Relaxed structures: P6422 TaSi2(0001) on Cmc21 BaMgF4(010)

5 cells of TaSi2(0001) on 4 of BaMgF4(010), with [1-100] along [100]; the film is strained by −0.5% and −3.3% in the plane and +0.9% along its normal. The learned potential PET-MAD placed the film on the substrate, for up to three pairs of terminations. DFT then relaxed up to 6 Å on each side of the interface, with the rest of the substrate held and the rest of the film rigid, and the same atoms of each slab alone.

The interface (24 Ba, 96 F, 24 Mg, 60 Si and 30 Ta atoms), relaxed in r2SCAN+rVV10:
234
Lattice="-8.217 0 0 -4.1085 -11.5293 0 0 0 48" pbc="T T F"
F -10.271 -7.215 7.441
F -6.163 -7.215 7.441
F -6.163 -1.45 7.441
F -2.054 -1.45 7.441
F -10.271 -10.098 7.816
F -6.163 -10.098 7.816
F -6.163 -4.333 7.816
F -2.054 -4.333 7.816
Ba -8.22 -8.638 8.305
Ba -4.111 -8.638 8.305
Ba -8.22 -2.874 8.305
Ba -4.111 -2.874 8.305
Mg -10.271 -5.923 8.882
Mg -6.162 -5.923 8.882
Mg -6.162 -0.158 8.882
Mg -2.054 -0.158 8.882
F -8.217 -5.957 9.053
F -4.109 -5.957 9.053
F -8.217 -0.193 9.053
F -4.109 -0.193 9.053
F -10.272 -7.643 9.963
F -6.163 -7.643 9.963
F -6.163 -1.878 9.963
F -2.055 -1.878 9.963
F -10.271 -10.568 10.514
F -6.163 -10.568 10.514
F -6.163 -4.804 10.514
F -2.054 -4.804 10.514
F -8.216 -8.865 11.343
F -4.108 -8.865 11.343
F -8.216 -3.1 11.343
F -4.108 -3.1 11.343
Mg -10.27 -8.839 11.486
Mg -6.161 -8.839 11.486
Mg -6.161 -3.074 11.486
Mg -2.053 -3.074 11.486
Ba -8.217 -5.778 12.314
Ba -4.108 -5.778 12.314
Ba -8.217 -0.013 12.314
Ba -4.109 -0.013 12.314
F -10.271 -7.33 12.672
F -6.163 -7.33 12.672
F -6.163 -1.566 12.672
F -2.054 -1.566 12.672
F -10.271 -10.015 13.04
F -6.163 -10.015 13.04
F -6.163 -4.25 13.04
F -2.054 -4.25 13.04
F -8.217 -7.132 14.562
F -4.109 -7.132 14.562
F -8.217 -1.368 14.562
F -4.108 -1.368 14.562
F -8.217 -10.213 14.93
F -4.109 -10.213 14.93
F -8.217 -4.448 14.93
F -4.109 -4.448 14.93
Ba -10.271 -8.66 15.289
Ba -6.163 -8.66 15.289
Ba -6.163 -2.895 15.289
Ba -2.054 -2.895 15.289
Mg -8.217 -5.96 16.115
Mg -4.109 -5.96 16.115
Mg -8.217 -0.195 16.115
Mg -4.108 -0.195 16.115
F -10.271 -5.99 16.239
F -6.163 -5.99 16.239
F -6.163 -0.225 16.239
F -2.054 -0.225 16.239
F -8.217 -7.71 17.045
F -4.109 -7.71 17.045
F -8.217 -1.945 17.045
F -4.109 -1.945 17.045
F -8.217 -10.592 17.68
F -4.109 -10.592 17.68
F -8.217 -4.828 17.68
F -4.109 -4.828 17.68
F -10.271 -8.872 18.486
F -6.163 -8.872 18.486
F -6.163 -3.107 18.486
F -2.054 -3.107 18.486
Mg -8.217 -8.842 18.61
Mg -4.109 -8.842 18.61
Mg -8.217 -3.078 18.61
Mg -4.109 -3.078 18.61
Ba -10.271 -5.778 19.436
Ba -6.163 -5.778 19.436
Ba -6.163 -0.013 19.436
Ba -2.054 -0.013 19.436
F -8.217 -7.33 19.794
F -4.109 -7.33 19.794
F -8.217 -1.566 19.794
F -4.108 -1.566 19.794
F -8.217 -10.015 20.163
F -4.109 -10.015 20.163
F -8.217 -4.25 20.163
F -4.109 -4.25 20.163
F -10.271 -7.132 21.685
F -6.163 -7.132 21.685
F -6.163 -1.368 21.685
F -2.054 -1.368 21.685
F -10.271 -10.213 22.053
F -6.163 -10.213 22.053
F -6.163 -4.448 22.053
F -2.054 -4.448 22.053
Ba -8.218 -8.668 22.431
Ba -4.109 -8.669 22.435
Ba -8.211 -2.909 22.427
Ba -4.115 -2.904 22.418
Mg -10.279 -5.929 23.247
Mg -6.166 -0.19 23.231
Mg -2.049 -0.206 23.232
Mg -6.154 -5.958 23.258
F -8.219 -5.956 23.379
F -4.105 -5.967 23.357
F -8.224 -0.258 23.365
F -4.097 -0.239 23.353
F -6.168 -7.775 24.099
F -2.071 -2.031 24.089
F -10.264 -7.531 24.358
F -6.134 -1.806 24.404
F -10.27 -10.402 24.609
F -6.155 -10.573 24.792
F -6.149 -4.758 24.801
F -2.067 -4.797 24.871
F -8.211 -8.816 25.622
F -4.112 -8.843 25.616
F -8.19 -3.103 25.677
F -4.129 -3.122 25.745
Mg -10.281 -8.824 25.796
Mg -6.155 -8.846 25.76
Mg -2.045 -3.026 25.753
Mg -6.167 -3.105 25.966
Ba -4.154 -0.055 26.348
Ba -8.266 -5.889 26.442
Ba -8.187 -0.043 26.458
F -6.145 -7.188 26.631
Ba -4.051 -5.837 26.551
F -2.068 -1.373 26.625
F -10.249 -10.209 27.047
F -10.265 -7.479 27.235
F -6.146 -1.555 27.211
F -6.206 -10.052 27.354
F -6.214 -4.573 27.366
F -1.987 -3.953 27.442
Si -4.8 -7.829 29.54
Si -8.977 -10.213 29.599
Si -11.612 -10.089 29.578
Ta -6.202 -10.128 29.578
Ta -10.27 -7.777 29.626
Si -7.498 -7.689 29.575
Ta -2.073 -3.362 29.552
Si -0.716 -1.038 29.601
Si -3.432 -0.908 29.6
Si -8.828 -5.578 29.728
Si -3.54 -5.57 29.734
Ta -6.163 -5.376 29.714
Si -7.608 -3.187 29.74
Si -4.677 -3.168 29.721
Ta -6.16 -0.994 29.694
Si -11.033 -11.294 31.833
Si -5.436 -11.279 31.808
Si -9.533 -8.979 31.822
Si -6.914 -8.982 31.805
Si -5.434 -6.667 31.842
Si -2.784 -2.083 31.827
Ta -8.207 -11.298 31.873
Ta -4.131 -8.977 31.851
Ta -8.218 -6.679 31.928
Si -2.801 -6.698 31.862
Si -9.551 -4.363 31.86
Si -6.917 -4.362 31.901
Ta -4.112 -4.375 31.943
Ta -8.235 -2.051 31.934
Si -5.42 -2.057 31.883
Si -4.766 -10.177 34.064
Ta -10.282 -10.132 34.084
Si -7.58 -10.086 34.07
Si -8.876 -7.888 34.09
Ta -6.179 -7.832 34.086
Si -3.477 -7.794 34.073
Si -4.767 -5.585 34.094
Si -7.577 -5.473 34.097
Ta -2.065 -5.528 34.093
Si -8.877 -3.267 34.099
Ta -6.172 -3.208 34.103
Si -3.468 -3.155 34.097
Si -4.761 -0.946 34.08
Ta -2.06 -0.906 34.085
Si -7.579 -0.847 34.089
Si -11.679 -10.18 36.286
Si -8.883 -10.086 36.284
Ta -6.173 -10.135 36.276
Si -7.57 -7.874 36.286
Ta -10.281 -7.829 36.276
Si -4.774 -7.78 36.284
Si -3.462 -5.569 36.286
Si -8.883 -5.474 36.284
Ta -6.173 -5.523 36.276
Si -7.57 -3.263 36.286
Si -4.774 -3.168 36.284
Ta -2.064 -3.217 36.276
Si -3.462 -0.957 36.286
Ta -6.173 -0.911 36.276
Si -0.666 -0.863 36.284
Si -11.03 -11.287 38.468
Ta -8.228 -11.287 38.467
Si -5.425 -11.286 38.464
Si -9.533 -8.98 38.464
Si -6.921 -8.981 38.468
Ta -4.119 -8.981 38.467
Ta -8.228 -6.675 38.467
Si -5.425 -6.674 38.464
Si -2.813 -6.675 38.468
Si -9.533 -4.368 38.464
Si -6.921 -4.369 38.468
Ta -4.119 -4.369 38.467
Ta -8.228 -2.063 38.467
Si -5.425 -2.062 38.464
Si -2.813 -2.063 38.468
Ta -10.278 -10.133 40.596
Ta -6.169 -7.827 40.596
Ta -2.061 -5.522 40.596
Ta -6.169 -3.216 40.596
Ta -2.061 -0.91 40.596
Si -4.809 -10.158 40.692
Si -7.532 -10.11 40.692
Si -8.918 -7.852 40.692
Si -3.423 -7.804 40.692
Si -7.532 -5.498 40.692
Si -4.809 -5.546 40.692
Si -8.918 -3.24 40.692
Si -3.423 -3.192 40.692
Si -7.532 -0.886 40.692
Si -4.809 -0.934 40.692

The strained slab of P6422 TaSi2(0001) alone (60 Si and 30 Ta atoms), relaxed in r2SCAN+rVV10:
90
Lattice="-8.217 0 0 -4.1085 -11.5293 0 0 0 25.6" pbc="T T F"
Si -8.85 -10.159 7.169
Si -11.7 -10.114 7.17
Si -4.741 -7.853 7.169
Si -7.592 -7.808 7.17
Si -8.85 -5.547 7.169
Si -3.483 -5.502 7.17
Si -7.592 -3.196 7.17
Si -4.741 -3.241 7.169
Si -3.483 -0.891 7.17
Si -0.633 -0.936 7.169
Ta -6.167 -10.136 7.372
Ta -10.275 -7.83 7.372
Ta -6.167 -5.525 7.372
Ta -2.058 -3.219 7.372
Ta -6.167 -0.913 7.372
Si -11.03 -11.281 9.477
Ta -8.222 -11.29 9.486
Si -5.414 -11.298 9.478
Si -9.523 -8.992 9.478
Si -6.922 -8.976 9.477
Ta -4.114 -8.984 9.486
Ta -8.223 -6.678 9.486
Si -5.414 -6.686 9.478
Si -2.813 -6.67 9.477
Si -9.523 -4.38 9.478
Si -6.922 -4.364 9.477
Ta -4.114 -4.372 9.486
Ta -8.223 -2.067 9.486
Si -5.414 -2.074 9.478
Si -2.813 -2.058 9.477
Si -4.769 -10.18 11.69
Ta -10.276 -10.137 11.712
Si -7.566 -10.094 11.689
Si -8.878 -7.874 11.69
Ta -6.168 -7.831 11.712
Si -3.458 -7.788 11.689
Si -4.769 -5.568 11.69
Si -7.566 -5.482 11.689
Ta -2.059 -5.525 11.712
Si -8.878 -3.263 11.69
Ta -6.168 -3.219 11.712
Si -3.458 -3.176 11.689
Si -4.769 -0.957 11.69
Si -7.566 -0.87 11.689
Ta -2.059 -0.913 11.712
Si -11.674 -10.183 13.9
Si -8.877 -10.088 13.898
Ta -6.168 -10.137 13.889
Si -7.565 -7.877 13.9
Ta -10.276 -7.832 13.889
Si -4.769 -7.783 13.898
Si -3.457 -5.571 13.9
Si -8.877 -5.477 13.898
Ta -6.168 -5.526 13.889
Si -7.565 -3.265 13.9
Si -4.769 -3.171 13.898
Ta -2.059 -3.22 13.889
Si -3.457 -0.959 13.9
Ta -6.168 -0.914 13.889
Si -0.66 -0.865 13.898
Si -11.024 -11.289 16.082
Ta -8.223 -11.29 16.081
Si -5.419 -11.288 16.078
Si -9.528 -8.982 16.078
Si -6.916 -8.983 16.082
Ta -4.114 -8.984 16.081
Ta -8.223 -6.678 16.081
Si -5.419 -6.676 16.078
Si -2.807 -6.678 16.082
Si -9.528 -4.371 16.078
Si -6.916 -4.372 16.082
Ta -4.114 -4.372 16.081
Ta -8.223 -2.066 16.081
Si -5.419 -2.065 16.078
Si -2.807 -2.066 16.082
Ta -10.273 -10.136 18.209
Ta -6.164 -7.83 18.209
Ta -2.056 -5.524 18.209
Ta -6.164 -3.218 18.209
Ta -2.056 -0.912 18.209
Si -4.804 -10.16 18.306
Si -7.527 -10.112 18.306
Si -8.912 -7.854 18.306
Si -3.418 -7.807 18.306
Si -7.527 -5.501 18.306
Si -4.804 -5.548 18.306
Si -8.912 -3.243 18.306
Si -3.418 -3.195 18.306
Si -7.526 -0.889 18.306
Si -4.804 -0.937 18.306
